Relaxed structures: Fm-3m Cu(100) on Pbca HfO2(010)

4 cells of Cu(100) on 1 of HfO2(010), with [01-1] along [100]; the film is strained by +3.3% and −0.2% in the plane and −2.1% along its normal. The learned potential PET-MAD placed the film on the substrate, for up to three pairs of terminations. DFT then relaxed up to 6 Å on each side of the interface, with the rest of the substrate held and the rest of the film rigid, and the same atoms of each slab alone.

The strained slab of Fm-3m Cu(100) alone (Cu28), relaxed in r2SCAN+rVV10:
28
Lattice="5.037 0 0 0 5.2138 0 0 0 24" pbc="T T F"
Cu 2.043 1.971 6.82
Cu 4.561 1.974 6.82
Cu 2.043 4.579 6.82
Cu 4.561 4.583 6.82
Cu 0.783 0.67 8.509
Cu 3.302 0.669 8.509
Cu 0.783 3.277 8.508
Cu 3.302 3.277 8.508
Cu 2.042 1.974 10.262
Cu 4.561 1.974 10.262
Cu 2.042 4.58 10.262
Cu 4.561 4.58 10.263
Cu 0.783 0.67 12
Cu 3.302 0.67 12
Cu 0.783 3.277 12
Cu 3.302 3.277 12
Cu 2.043 1.974 13.713
Cu 4.561 1.974 13.713
Cu 2.043 4.581 13.713
Cu 4.561 4.581 13.713
Cu 0.783 0.669 15.457
Cu 3.301 0.669 15.457
Cu 0.783 3.276 15.457
Cu 3.301 3.276 15.457
Cu 2.043 1.972 17.136
Cu 4.561 1.972 17.136
Cu 2.043 4.579 17.136
Cu 4.561 4.579 17.136
